Relaxed structures from a DFT study of interstitial H near the interface of h-BN on monolayer MoS2

They can include metastable forms and reference structures, such as a clean host or a free molecule. Learned potentials proposed many of the starting structures, and made any amorphous part.

A periodic cell (B126HMo26N126S52, charge -1), relaxed in r2SCAN+rVV10:
331
Lattice="11.4384 0 0 0 19.8119 0 0 0 16.3476" pbc="T T T"
S 4.884 0.031 1.53
S 1.808 0.79 1.523
S 10.157 1.554 1.524
S 7.078 2.316 1.533
S 4.003 3.078 1.533
S 0.924 3.84 1.532
S 9.277 4.604 1.534
S 6.198 5.364 1.536
S 3.122 6.125 1.535
S 0.041 6.888 1.535
S 8.399 7.649 1.536
S 5.32 8.408 1.534
S 2.24 9.17 1.532
S 10.599 9.934 1.533
S 7.523 10.693 1.531
S 4.441 11.455 1.526
S 1.357 12.218 1.522
S 9.722 12.983 1.528
S 6.646 13.743 1.519
S 3.564 14.512 1.517
S 0.478 15.276 1.519
S 8.85 16.035 1.52
S 5.764 16.801 1.52
S 2.683 17.559 1.524
S 11.041 18.311 1.52
S 7.963 19.081 1.528
Mo 0.042 0.279 3.068
Mo 8.402 1.045 3.085
Mo 5.321 1.807 3.088
Mo 2.242 2.567 3.084
Mo 10.6 3.33 3.085
Mo 7.518 4.093 3.09
Mo 4.44 4.855 3.091
Mo 1.362 5.617 3.089
Mo 9.719 6.379 3.091
Mo 6.639 7.141 3.091
Mo 3.56 7.903 3.09
Mo 0.481 8.666 3.089
Mo 8.84 9.426 3.089
Mo 5.76 10.188 3.086
Mo 2.68 10.952 3.082
Mo 11.041 11.715 3.084
Mo 7.962 12.477 3.082
Mo 4.883 13.239 3.075
Mo 1.8 14.003 3.065
Mo 10.164 14.768 3.085
Mo 7.087 15.526 3.066
Mo 4.004 16.287 3.076
Mo 0.919 17.047 3.084
Mo 9.287 17.807 3.086
Mo 6.205 18.571 3.083
Mo 3.123 19.333 3.082
S 4.882 0.025 4.641
S 1.797 0.783 4.637
S 10.165 1.544 4.638
S 7.08 2.312 4.644
S 3.999 3.073 4.645
S 0.922 3.835 4.641
S 9.28 4.599 4.645
S 6.198 5.363 4.647
S 3.121 6.126 4.646
S 0.043 6.889 4.645
S 8.399 7.65 4.646
S 5.319 8.412 4.645
S 2.24 9.178 4.643
S 10.601 9.94 4.643
S 7.521 10.7 4.642
S 4.44 11.464 4.636
S 1.361 12.232 4.636
S 9.721 12.986 4.639
S 6.644 13.754 4.633
S 3.558 14.51 4.63
S 0.477 15.277 4.641
S 8.851 16.035 4.642
S 5.768 16.79 4.634
S 2.686 17.554 4.637
S 11.041 18.307 4.643
S 7.963 19.078 4.641
H 10.607 16.562 6.142
B 10.608 16.568 7.465
N 10.332 15.134 7.845
N 0.55 17.048 7.84
N 9.504 17.526 7.839
N 4.613 5.248 7.95
B 4.886 6.663 7.944
N 6.248 7.134 7.948
N 3.796 7.607 7.946
B 11.414 14.216 7.918
N 1.349 14.682 7.929
B 8.986 14.683 7.928
N 7.884 15.626 7.932
B 1.615 16.109 7.926
B 8.167 17.049 7.918
B 0.805 18.444 7.914
B 9.784 18.917 7.922
N 11.152 19.402 7.924
B 4.888 0.061 7.982
N 8.698 0.065 8.002
B 2.436 0.53 7.992
N 6.249 0.536 7.987
N 3.799 1.006 7.983
B 11.422 0.995 7.999
N 1.346 1.476 8.014
B 8.972 1.472 8.032
B 6.522 1.947 7.997
N 10.334 1.947 8.05
B 4.069 2.418 7.981
N 7.883 2.42 8.033
B 1.617 2.887 8.026
N 5.431 2.892 7.977
N 2.979 3.363 7.998
B 8.155 3.832 8.033
B 5.704 4.305 7.97
B 3.251 4.775 7.977
N 7.066 4.776 7.993
B 0.8 5.245 8.028
N 2.161 5.719 7.99
B 9.788 5.717 8.034
B 7.338 6.19 7.979
N 11.149 6.19 8.028
N 8.699 6.661 8
B 2.434 7.134 7.966
B 11.422 7.604 7.989
N 1.345 8.077 7.972
B 8.971 8.077 7.979
N 10.333 8.547 7.976
B 6.52 8.551 7.966
B 4.069 9.024 7.973
N 7.882 9.02 7.973
B 1.619 9.494 7.976
N 5.431 9.494 7.986
N 2.981 9.966 7.993
B 10.606 9.964 7.973
N 0.53 10.434 7.978
B 8.154 10.437 7.992
B 5.704 10.911 8.025
N 9.516 10.904 7.982
B 3.253 11.384 8.022
N 7.065 11.379 8.029
B 0.802 11.854 7.99
N 2.165 12.324 8.014
B 9.789 12.324 7.987
B 7.34 12.798 8.033
N 11.152 12.789 7.982
N 8.699 13.262 8.006
B 2.433 13.746 8
N 3.799 14.211 8.047
B 6.53 15.158 8.006
B 4.073 15.629 8.031
N 5.435 16.099 8.026
N 2.988 16.571 8.007
B 5.708 17.515 8.002
B 3.255 17.985 7.991
N 7.064 17.989 7.986
N 4.618 18.459 7.993
N 2.17 18.932 7.981
B 7.34 19.401 7.989
B 10.605 3.358 8.064
N 0.528 3.833 8.058
N 9.517 4.304 8.065
N 4.615 11.853 8.053
B 4.888 13.272 8.057
N 6.25 13.74 8.052
B 8.701 0.06 11.241
N 11.424 1.005 11.246
B 1.347 1.476 11.25
B 10.335 1.947 11.25
B 2.164 12.328 11.246
N 9.79 12.326 11.249
N 7.339 12.798 11.25
B 11.151 12.8 11.239
N 4.887 13.269 11.249
B 8.7 13.271 11.239
N 2.436 13.741 11.241
B 6.249 13.742 11.244
B 3.797 14.213 11.242
N 11.423 14.213 11.229
B 1.346 14.686 11.227
N 8.972 14.685 11.23
N 6.521 15.156 11.242
B 10.334 15.158 11.217
N 4.07 15.628 11.244
B 7.884 15.629 11.229
N 1.619 16.1 11.228
B 5.432 16.1 11.242
B 2.98 16.571 11.235
N 10.606 16.572 11.225
B 0.528 17.042 11.216
N 8.155 17.043 11.231
N 5.704 17.515 11.249
B 9.518 17.514 11.218
N 3.253 17.987 11.247
B 7.067 17.985 11.24
N 0.802 18.458 11.23
B 2.163 18.929 11.239
N 9.79 18.93 11.231
B 11.151 19.4 11.23
N 4.887 0.061 11.26
N 2.436 0.533 11.253
B 6.249 0.532 11.257
B 3.798 1.004 11.258
N 8.973 1.477 11.253
N 6.521 1.948 11.263
N 4.071 2.42 11.264
B 7.884 2.419 11.259
N 1.62 2.892 11.258
B 5.432 2.891 11.264
B 2.981 3.363 11.261
N 10.607 3.364 11.258
B 0.53 3.835 11.258
N 8.156 3.836 11.263
N 5.705 4.307 11.266
B 9.518 4.307 11.261
N 3.254 4.779 11.264
B 7.067 4.778 11.264
N 0.803 5.251 11.262
B 4.616 5.25 11.265
B 2.164 5.722 11.263
N 9.79 5.723 11.264
N 7.339 6.194 11.266
B 11.152 6.194 11.262
N 4.888 6.666 11.265
B 8.701 6.666 11.264
N 2.437 7.138 11.264
B 6.25 7.138 11.265
B 3.799 7.61 11.264
N 11.424 7.61 11.264
B 1.347 8.082 11.263
N 8.973 8.081 11.265
N 6.522 8.553 11.265
B 10.335 8.554 11.263
N 4.071 9.024 11.263
B 7.884 9.025 11.263
N 1.62 9.496 11.262
B 5.433 9.497 11.261
B 2.981 9.969 11.259
N 10.607 9.968 11.262
B 0.53 10.441 11.257
N 8.156 10.439 11.261
N 5.705 10.911 11.259
B 9.518 10.913 11.256
N 3.253 11.383 11.255
B 7.067 11.384 11.255
N 0.802 11.855 11.251
B 4.615 11.856 11.252
B 4.614 18.457 11.25
N 7.338 19.402 11.25
B 4.887 13.271 14.442
N 6.248 13.743 14.447
N 3.798 14.214 14.444
N 8.701 0.064 14.52
B 2.435 0.535 14.531
N 6.25 0.534 14.549
B 11.423 1.007 14.486
N 1.346 1.479 14.492
B 8.974 1.478 14.488
B 6.523 1.949 14.537
N 10.335 1.95 14.455
B 4.07 2.421 14.548
N 7.884 2.421 14.497
B 1.618 2.893 14.49
N 2.98 3.365 14.528
B 10.606 3.364 14.451
N 0.529 3.837 14.459
B 8.156 3.836 14.495
N 9.517 4.308 14.46
B 3.252 4.779 14.549
N 7.067 4.779 14.536
B 0.801 5.251 14.494
N 2.162 5.723 14.536
B 9.789 5.722 14.493
N 11.15 6.194 14.497
N 8.7 6.665 14.529
B 11.423 7.609 14.538
B 1.619 9.498 14.55
N 5.432 9.498 14.54
N 2.982 9.97 14.531
B 8.155 10.442 14.538
B 5.704 10.914 14.495
B 3.254 11.385 14.489
N 7.066 11.385 14.497
B 0.803 11.857 14.53
N 4.615 11.856 14.457
N 2.165 12.327 14.489
B 9.789 12.329 14.54
B 7.338 12.8 14.483
N 11.152 12.799 14.541
N 8.699 13.271 14.515
B 2.437 13.743 14.478
B 11.424 14.215 14.537
N 1.348 14.685 14.514
B 8.972 14.686 14.528
B 6.521 15.157 14.477
B 4.07 15.628 14.474
N 7.882 15.629 14.515
B 1.62 16.1 14.526
N 5.431 16.1 14.48
N 2.981 16.572 14.509
B 8.155 17.044 14.538
B 5.704 17.515 14.523
B 3.253 17.987 14.534
N 7.066 17.988 14.539
B 0.802 18.46 14.54
N 4.615 18.459 14.542
N 2.164 18.932 14.541
B 9.79 18.932 14.533
B 7.339 19.403 14.54
N 11.152 19.404 14.522
B 4.887 0.062 14.554
N 3.797 1.007 14.55
N 5.432 2.893 14.554
B 5.705 4.307 14.559
N 4.614 5.251 14.579
B 7.339 6.194 14.55
B 4.887 6.667 14.584
B 2.435 7.138 14.56
N 6.249 7.138 14.581
N 3.797 7.611 14.581
N 1.346 8.082 14.555
B 8.972 8.081 14.551
B 6.521 8.555 14.562
N 10.334 8.553 14.554
B 4.07 9.027 14.552
N 7.883 9.026 14.557
B 10.606 9.969 14.559
N 0.53 10.441 14.552
N 9.517 10.913 14.552
N 10.334 15.157 14.553
B 10.607 16.573 14.556
N 0.53 17.044 14.553
N 9.517 17.517 14.556

A periodic cell (B126HMo26N126S52, charge -1), relaxed in r2SCAN+rVV10:
331
Lattice="11.4384 0 0 0 19.8119 0 0 0 16.3476" pbc="T T T"
S 1.33 0.485 1.519
S 9.691 1.254 1.528
S 6.612 2.016 1.53
S 3.535 2.775 1.522
S 0.445 3.539 1.524
S 8.806 4.301 1.533
S 5.731 5.063 1.532
S 2.651 5.825 1.531
S 11.004 6.589 1.533
S 7.926 7.349 1.535
S 4.85 8.11 1.534
S 1.768 8.873 1.534
S 10.126 9.633 1.535
S 7.047 10.393 1.534
S 3.967 11.155 1.532
S 0.888 11.919 1.533
S 9.25 12.678 1.531
S 6.168 13.44 1.526
S 3.085 14.203 1.521
S 0.012 14.968 1.527
S 8.374 15.728 1.519
S 5.292 16.497 1.516
S 2.206 17.261 1.518
S 10.579 18.02 1.52
S 7.493 18.786 1.52
S 4.411 19.543 1.523
Mo 7.932 0.744 3.083
Mo 4.85 1.506 3.081
Mo 1.77 2.264 3.067
Mo 10.129 3.03 3.085
Mo 7.048 3.792 3.087
Mo 3.97 4.552 3.084
Mo 0.888 5.315 3.084
Mo 9.246 6.078 3.09
Mo 6.168 6.84 3.09
Mo 3.089 7.602 3.089
Mo 0.008 8.364 3.09
Mo 8.366 9.126 3.091
Mo 5.288 9.888 3.089
Mo 2.208 10.651 3.088
Mo 10.567 11.411 3.089
Mo 7.488 12.173 3.086
Mo 4.407 12.937 3.081
Mo 1.33 13.7 3.083
Mo 9.69 14.462 3.082
Mo 6.61 15.224 3.074
Mo 3.527 15.988 3.063
Mo 0.454 16.753 3.085
Mo 8.815 17.511 3.067
Mo 5.732 18.272 3.075
Mo 2.647 19.032 3.083
Mo 11.015 19.792 3.086
S 1.331 0.48 4.643
S 9.69 1.251 4.641
S 6.609 2.01 4.64
S 3.525 2.768 4.636
S 0.454 3.529 4.638
S 8.807 4.297 4.644
S 5.727 5.058 4.644
S 2.65 5.82 4.641
S 11.007 6.584 4.644
S 7.926 7.348 4.646
S 4.849 8.111 4.645
S 1.77 8.874 4.645
S 10.127 9.635 4.646
S 7.046 10.398 4.645
S 3.968 11.163 4.642
S 0.89 11.925 4.643
S 9.248 12.685 4.641
S 6.167 13.45 4.636
S 3.089 14.217 4.635
S 0.011 14.971 4.639
S 8.371 15.739 4.633
S 5.285 16.495 4.629
S 2.206 17.262 4.641
S 10.58 18.02 4.642
S 7.496 18.776 4.634
S 4.414 19.539 4.636
H 0.931 18.542 6.142
B 0.942 18.548 7.465
N 0.668 17.114 7.846
N 2.325 19.027 7.832
N 11.279 19.506 7.844
B 2.58 0.612 7.91
B 0.121 1.085 7.923
N 1.489 1.569 7.923
B 6.661 8.643 7.943
N 8.023 9.114 7.945
N 5.572 9.587 7.947
B 1.75 16.195 7.916
N 3.124 16.662 7.922
B 10.761 16.663 7.933
N 9.659 17.606 7.938
B 3.39 18.089 7.918
B 9.942 19.029 7.924
B 5.03 0.153 7.987
N 8.839 0.157 7.989
N 6.393 0.627 7.992
N 3.945 1.099 7.978
B 9.115 1.569 7.989
B 6.663 2.04 7.981
N 10.473 2.045 8.002
B 4.211 2.509 7.991
N 8.024 2.515 7.985
B 1.759 2.975 7.999
N 5.574 2.986 7.983
N 3.121 3.455 8.016
B 10.748 3.452 8.03
N 0.671 3.926 8.048
B 8.297 3.927 7.993
B 5.844 4.398 7.982
N 9.658 4.4 8.028
B 3.392 4.867 8.029
N 7.207 4.872 7.975
N 4.754 5.342 8.001
B 9.931 5.812 8.028
B 7.479 6.284 7.968
B 5.026 6.755 7.98
N 8.841 6.756 7.988
B 2.575 7.225 8.031
N 6.388 7.228 7.95
B 0.125 7.697 8.032
N 3.937 7.699 7.994
N 1.486 8.169 8.029
B 9.113 8.17 7.974
N 10.475 8.641 7.996
B 4.21 9.114 7.968
B 1.759 9.584 7.99
N 3.121 10.056 7.973
B 10.746 10.056 7.978
N 0.67 10.526 7.975
B 8.295 10.53 7.965
B 5.845 11.003 7.971
N 9.657 11 7.973
B 3.394 11.473 7.974
N 7.207 11.474 7.984
B 0.943 11.944 7.972
N 4.756 11.945 7.99
N 2.305 12.414 7.975
B 9.929 12.417 7.994
B 7.479 12.891 8.025
N 11.291 12.884 7.984
B 5.028 13.364 8.018
N 8.84 13.359 8.032
B 2.577 13.833 7.987
B 0.126 14.304 7.989
N 3.94 14.304 8.008
N 1.488 14.768 7.981
B 9.115 14.777 8.037
N 10.474 15.242 8.011
B 4.208 15.726 7.994
N 5.574 16.191 8.043
B 8.305 17.138 8.01
B 5.848 17.609 8.028
N 7.21 18.078 8.027
N 4.763 18.55 8.001
B 7.483 19.494 8.003
B 0.942 5.337 8.063
N 2.304 5.812 8.061
N 11.292 6.284 8.062
N 6.391 13.833 8.051
B 6.664 15.251 8.056
N 8.025 15.719 8.055
N 5.033 0.154 11.246
B 8.847 0.153 11.24
N 2.582 0.626 11.229
B 6.395 0.625 11.25
N 0.132 1.098 11.231
B 3.943 1.097 11.238
B 1.493 1.568 11.23
B 10.481 2.04 11.241
N 1.766 2.985 11.245
B 3.127 3.455 11.249
B 0.677 3.927 11.249
N 0.132 14.306 11.249
B 3.944 14.307 11.246
B 1.493 14.78 11.239
N 6.668 15.249 11.249
B 10.481 15.251 11.239
N 4.216 15.721 11.241
B 8.03 15.722 11.244
N 1.765 16.193 11.229
B 5.578 16.193 11.241
B 3.126 16.665 11.227
N 10.753 16.665 11.23
B 0.676 17.138 11.217
N 8.302 17.136 11.242
N 5.85 17.608 11.244
B 9.664 17.608 11.229
N 3.399 18.079 11.228
B 7.212 18.079 11.242
N 0.948 18.551 11.225
B 4.76 18.551 11.235
B 2.308 19.022 11.216
N 9.936 19.023 11.231
N 7.485 19.495 11.249
B 11.299 19.493 11.217
N 9.119 1.57 11.251
N 6.668 2.041 11.259
N 4.217 2.513 11.251
B 8.03 2.512 11.257
B 5.578 2.983 11.257
N 10.753 3.457 11.253
N 8.302 3.928 11.263
N 5.851 4.4 11.263
B 9.664 4.399 11.259
N 3.4 4.872 11.257
B 7.213 4.871 11.263
N 0.949 5.344 11.258
B 4.762 5.343 11.26
B 2.311 5.815 11.257
N 9.936 5.815 11.263
N 7.485 6.287 11.266
B 11.298 6.287 11.26
N 5.034 6.759 11.263
B 8.847 6.758 11.264
N 2.583 7.231 11.261
B 6.396 7.23 11.264
N 0.132 7.703 11.264
B 3.945 7.702 11.262
B 1.494 8.174 11.262
N 9.119 8.174 11.266
N 6.668 8.646 11.265
B 10.481 8.646 11.264
N 4.217 9.118 11.264
B 8.03 9.118 11.264
N 1.766 9.589 11.264
B 5.579 9.589 11.263
B 3.128 10.062 11.262
N 10.754 10.061 11.265
B 0.677 10.534 11.263
N 8.303 10.532 11.265
N 5.851 11.004 11.263
B 9.664 11.005 11.263
N 3.4 11.476 11.262
B 7.213 11.477 11.261
N 0.949 11.948 11.262
B 4.762 11.949 11.259
B 2.311 12.421 11.257
N 9.936 12.419 11.261
N 7.485 12.891 11.259
B 11.298 12.893 11.256
N 5.034 13.362 11.255
B 8.847 13.364 11.255
N 2.583 13.834 11.251
B 6.396 13.835 11.253
N 9.119 14.778 11.25
B 6.67 15.251 14.443
N 8.031 15.723 14.443
N 5.581 16.193 14.447
B 5.036 0.155 14.534
N 8.849 0.155 14.538
B 2.585 0.628 14.541
N 6.398 0.627 14.541
B 0.135 1.099 14.534
N 3.947 1.1 14.54
N 1.496 1.572 14.522
B 9.122 1.57 14.541
N 10.484 2.043 14.522
B 4.218 2.515 14.528
B 1.768 2.987 14.486
N 5.58 2.987 14.548
N 3.13 3.459 14.489
B 10.757 3.458 14.492
N 0.679 3.93 14.457
B 8.306 3.929 14.54
B 5.853 4.401 14.546
N 9.667 4.401 14.503
B 3.401 4.873 14.485
B 0.951 5.344 14.451
N 4.763 5.345 14.522
N 2.312 5.817 14.454
B 9.939 5.815 14.5
N 11.3 6.287 14.463
B 5.035 6.759 14.544
N 8.85 6.759 14.542
B 2.584 7.231 14.489
B 0.134 7.702 14.494
N 3.945 7.703 14.529
N 1.495 8.174 14.495
N 10.483 8.645 14.533
B 1.767 9.589 14.537
N 7.215 11.478 14.541
N 4.765 11.949 14.533
B 9.938 12.422 14.536
B 7.487 12.894 14.495
N 11.3 12.893 14.55
B 5.037 13.365 14.494
N 8.849 13.365 14.494
B 2.586 13.836 14.534
N 6.398 13.836 14.459
B 0.134 14.309 14.538
N 3.948 14.307 14.495
N 1.496 14.779 14.543
B 9.121 14.78 14.479
N 10.482 15.251 14.51
B 4.22 15.722 14.484
B 1.769 16.194 14.54
N 3.131 16.665 14.519
B 10.755 16.666 14.523
B 8.304 17.137 14.472
B 5.853 17.608 14.475
N 9.665 17.609 14.509
B 3.403 18.08 14.529
N 7.214 18.08 14.478
N 4.764 18.552 14.512
B 9.938 19.024 14.535
B 7.487 19.495 14.521
B 6.67 2.042 14.553
N 8.033 2.514 14.552
N 7.215 4.873 14.556
B 7.488 6.287 14.561
N 6.397 7.231 14.577
B 9.122 8.174 14.554
B 6.67 8.646 14.584
B 4.218 9.118 14.556
N 8.032 9.118 14.583
N 5.58 9.59 14.579
N 3.129 10.061 14.553
B 10.755 10.061 14.552
N 0.678 10.533 14.554
B 8.304 10.534 14.563
B 5.853 11.006 14.553
N 9.666 11.006 14.557
B 3.402 11.477 14.551
B 0.951 11.949 14.559
N 2.313 12.421 14.555
N 0.678 17.137 14.551
B 0.951 18.553 14.556
N 2.313 19.024 14.556
N 11.3 19.496 14.554

A periodic cell (B126HMo26N126S52, charge -1), relaxed in r2SCAN+rVV10:
331
Lattice="11.4384 0 0 0 19.8119 0 0 0 16.3476" pbc="T T T"
S 1.827 0.665 1.495
S 10.173 1.431 1.499
S 7.098 2.189 1.509
S 4.022 2.949 1.508
S 0.938 3.711 1.508
S 9.293 4.476 1.514
S 6.214 5.237 1.515
S 3.137 5.996 1.516
S 0.056 6.76 1.52
S 8.413 7.522 1.524
S 5.333 8.282 1.524
S 2.254 9.042 1.524
S 10.614 9.807 1.532
S 7.535 10.566 1.53
S 4.455 11.334 1.534
S 6.659 13.619 1.54
S 3.566 14.375 1.547
S 0.495 15.112 1.542
S 8.88 15.889 1.544
S 5.801 16.658 1.525
S 2.745 17.44 1.465
S 11.04 18.213 1.463
S 7.986 18.947 1.51
S 4.917 19.717 1.503
S 1.374 12.105 1.552
S 9.745 12.864 1.554
Mo 0.957 16.954 2.942
Mo 0.059 0.157 3.041
Mo 3.152 19.207 3.044
Mo 8.421 0.918 3.061
Mo 5.341 1.678 3.063
Mo 2.261 2.439 3.057
Mo 10.616 3.2 3.064
Mo 7.535 3.964 3.069
Mo 4.456 4.724 3.068
Mo 1.377 5.484 3.07
Mo 9.734 6.247 3.075
Mo 6.652 7.009 3.076
Mo 3.574 7.768 3.077
Mo 0.496 8.53 3.082
Mo 8.853 9.292 3.085
Mo 5.774 10.055 3.084
Mo 2.697 10.808 3.085
Mo 11.053 11.57 3.099
Mo 7.972 12.336 3.089
Mo 4.895 13.107 3.095
Mo 1.794 13.87 3.14
Mo 10.206 14.62 3.14
Mo 7.113 15.395 3.093
Mo 4.021 16.174 3.068
Mo 9.319 17.691 3.064
Mo 6.229 18.448 3.067
S 1.821 0.652 4.598
S 10.184 1.412 4.615
S 7.098 2.182 4.62
S 4.016 2.941 4.618
S 0.941 3.699 4.619
S 9.295 4.464 4.625
S 6.212 5.228 4.627
S 3.137 5.987 4.627
S 0.058 6.749 4.631
S 8.412 7.512 4.634
S 5.332 8.273 4.634
S 2.256 9.029 4.639
S 10.612 9.789 4.646
S 7.531 10.556 4.644
S 4.455 11.322 4.644
S 6.661 13.617 4.647
S 3.592 14.4 4.649
S 8.866 15.928 4.649
S 5.78 16.679 4.628
S 2.66 17.421 4.59
S 11.103 18.159 4.588
S 7.994 18.954 4.619
S 4.898 19.711 4.618
S 1.378 12.061 4.657
S 9.725 12.827 4.658
S 0.459 14.964 4.869
H 0.187 13.86 5.708
B 4.877 0.101 7.935
B 2.425 0.574 7.947
N 6.239 0.574 7.941
N 3.787 1.046 7.934
B 4.059 2.461 7.939
N 5.422 2.932 7.945
N 4.604 5.291 7.936
B 4.876 6.706 7.932
N 6.239 7.178 7.943
N 3.786 7.65 7.934
B 7.328 19.442 7.948
N 8.69 0.103 7.961
B 11.413 1.046 7.983
N 1.336 1.519 7.978
B 8.963 1.517 7.993
B 6.512 1.989 7.956
N 10.324 1.99 8.021
N 7.874 2.461 7.998
B 1.608 2.933 7.991
N 2.969 3.405 7.963
B 10.596 3.404 8.041
N 0.518 3.876 8.037
B 8.146 3.875 8.015
B 5.694 4.347 7.951
B 3.241 4.819 7.955
N 7.056 4.819 7.986
B 0.79 5.291 8.018
N 2.151 5.763 7.978
B 9.778 5.762 8.035
B 7.328 6.234 7.977
N 11.139 6.234 8.033
N 8.689 6.705 8.008
B 2.424 7.178 7.958
B 11.412 7.649 7.998
N 1.335 8.121 7.976
B 8.961 8.12 7.987
B 6.51 8.594 7.955
N 10.323 8.592 7.993
B 4.059 9.066 7.958
N 7.872 9.065 7.971
B 1.608 9.537 7.985
N 5.421 9.538 7.968
N 2.97 10.01 7.99
B 10.595 10.008 7.994
N 0.519 10.48 8.007
B 8.143 10.481 7.99
B 5.693 10.953 8.012
N 9.505 10.952 8.002
B 3.243 11.424 8.038
N 7.054 11.425 8.02
B 9.777 12.367 8.034
B 7.326 12.84 8.041
N 8.688 13.311 8.037
B 8.96 14.726 8.022
B 6.509 15.197 8.044
N 10.323 15.197 8.024
N 7.871 15.668 8.014
B 1.609 16.141 8.03
N 5.42 16.14 8.041
N 2.97 16.611 8.027
B 10.596 16.613 7.984
N 0.52 17.084 7.988
B 8.144 17.083 7.972
B 5.693 17.554 7.984
N 9.506 17.555 7.955
B 3.242 18.026 7.972
N 7.055 18.026 7.962
B 0.792 18.499 7.958
N 4.604 18.498 7.961
N 2.153 18.97 7.953
B 9.779 18.971 7.951
N 11.141 19.443 7.957
N 9.507 4.347 8.054
B 0.792 11.895 8.05
N 4.604 11.896 8.058
N 2.153 12.367 8.072
N 11.14 12.837 8.076
B 4.876 13.311 8.08
B 2.426 13.782 8.089
N 6.237 13.782 8.073
N 3.787 14.254 8.099
B 11.412 14.254 8.071
N 1.336 14.725 8.083
B 4.059 15.668 8.057
N 4.882 0.103 11.24
B 8.695 0.103 11.243
N 2.431 0.575 11.239
B 6.244 0.575 11.24
B 3.793 1.046 11.238
N 11.418 1.046 11.239
B 1.342 1.518 11.238
N 8.967 1.518 11.238
N 6.516 1.99 11.237
B 10.329 1.99 11.238
N 4.065 2.462 11.236
B 7.878 2.462 11.238
N 1.614 2.933 11.236
B 5.427 2.933 11.238
B 2.976 3.405 11.238
N 10.601 3.405 11.238
B 0.525 3.877 11.239
N 8.15 3.877 11.24
N 5.699 4.349 11.241
B 9.512 4.348 11.242
N 3.248 4.82 11.242
B 7.061 4.82 11.243
N 0.797 5.292 11.245
B 4.61 5.292 11.244
B 2.159 5.764 11.247
N 9.784 5.764 11.248
N 7.333 6.236 11.25
B 4.61 18.5 11.248
B 2.159 18.971 11.248
N 9.784 18.972 11.25
N 7.333 19.443 11.244
B 11.146 19.443 11.247
B 11.146 6.236 11.251
N 4.882 6.707 11.251
B 8.695 6.707 11.254
N 2.431 7.179 11.255
B 6.244 7.179 11.255
B 3.793 7.651 11.258
N 11.418 7.651 11.261
B 1.342 8.123 11.264
N 8.967 8.122 11.263
N 6.516 8.594 11.263
B 10.329 8.594 11.268
N 4.065 9.066 11.266
B 7.878 9.066 11.268
N 1.614 9.537 11.275
B 5.427 9.538 11.268
B 2.976 10.009 11.275
N 10.601 10.009 11.281
B 0.524 10.481 11.284
N 8.15 10.481 11.278
N 5.699 10.952 11.275
B 9.512 10.953 11.285
N 3.248 11.424 11.281
B 7.061 11.424 11.279
N 0.797 11.896 11.293
B 4.61 11.896 11.279
B 2.159 12.368 11.288
N 9.784 12.367 11.293
N 7.333 12.839 11.282
B 11.146 12.839 11.295
N 4.882 13.311 11.278
B 8.695 13.311 11.288
N 2.431 13.783 11.287
B 6.244 13.783 11.277
B 3.793 14.255 11.278
N 11.418 14.255 11.293
B 1.341 14.726 11.286
N 8.967 14.726 11.284
N 6.516 15.198 11.271
B 10.329 15.198 11.285
N 4.065 15.67 11.269
B 7.878 15.67 11.273
N 1.614 16.142 11.275
B 5.427 16.142 11.265
B 2.976 16.613 11.266
N 10.601 16.613 11.274
B 0.524 17.085 11.268
N 8.15 17.085 11.263
N 5.699 17.557 11.254
B 9.512 17.557 11.262
N 3.248 18.028 11.253
B 7.061 18.028 11.253
N 0.797 18.5 11.254
N 10.331 1.992 14.447
B 10.603 3.406 14.434
N 0.526 3.878 14.439
N 9.514 4.349 14.43
B 4.884 0.103 14.54
N 8.698 0.105 14.52
B 2.432 0.576 14.524
N 6.246 0.576 14.533
N 3.794 1.048 14.535
B 11.42 1.048 14.486
N 1.343 1.521 14.486
B 8.97 1.52 14.481
B 6.519 1.991 14.518
B 4.067 2.463 14.531
N 7.881 2.463 14.476
B 1.615 2.935 14.478
N 5.429 2.934 14.529
N 2.977 3.407 14.509
B 8.153 3.877 14.467
B 5.702 4.349 14.531
B 3.249 4.821 14.528
N 7.064 4.82 14.502
B 0.798 5.293 14.471
N 2.159 5.764 14.514
B 9.786 5.764 14.463
B 7.336 6.235 14.523
N 11.147 6.236 14.469
N 8.697 6.707 14.499
B 2.432 7.179 14.549
B 11.42 7.65 14.523
N 1.343 8.123 14.548
B 8.969 8.122 14.539
N 10.331 8.594 14.545
B 5.701 10.955 14.527
B 3.251 11.427 14.52
N 7.063 11.427 14.53
N 4.612 11.898 14.489
N 2.162 12.369 14.515
B 7.335 12.842 14.52
B 4.884 13.313 14.47
B 2.434 13.784 14.498
N 6.246 13.784 14.474
N 3.795 14.255 14.456
N 1.345 14.726 14.522
B 6.517 15.199 14.494
B 4.067 15.67 14.473
N 7.878 15.671 14.533
B 1.617 16.142 14.526
N 5.428 16.142 14.477
N 2.978 16.613 14.492
B 5.7 17.556 14.515
B 3.25 18.028 14.521
N 7.062 18.029 14.536
B 0.799 18.501 14.542
N 4.611 18.5 14.523
N 2.161 18.973 14.531
B 9.787 18.973 14.542
B 7.336 19.444 14.536
N 11.148 19.446 14.523
N 4.611 5.292 14.553
B 4.884 6.707 14.569
N 6.246 7.179 14.563
N 3.794 7.651 14.576
B 6.518 8.595 14.566
B 4.067 9.068 14.566
N 7.88 9.066 14.56
B 1.616 9.539 14.562
N 5.429 9.539 14.559
N 2.978 10.011 14.552
B 10.603 10.01 14.573
N 0.527 10.482 14.57
B 8.152 10.483 14.562
N 9.514 10.954 14.576
B 0.8 11.898 14.558
B 9.786 12.37 14.574
N 11.149 12.841 14.567
N 8.696 13.313 14.55
B 11.422 14.256 14.561
B 8.969 14.728 14.557
N 10.331 15.199 14.572
B 10.604 16.614 14.572
N 0.527 17.085 14.556
B 8.152 17.086 14.551
N 9.514 17.558 14.567
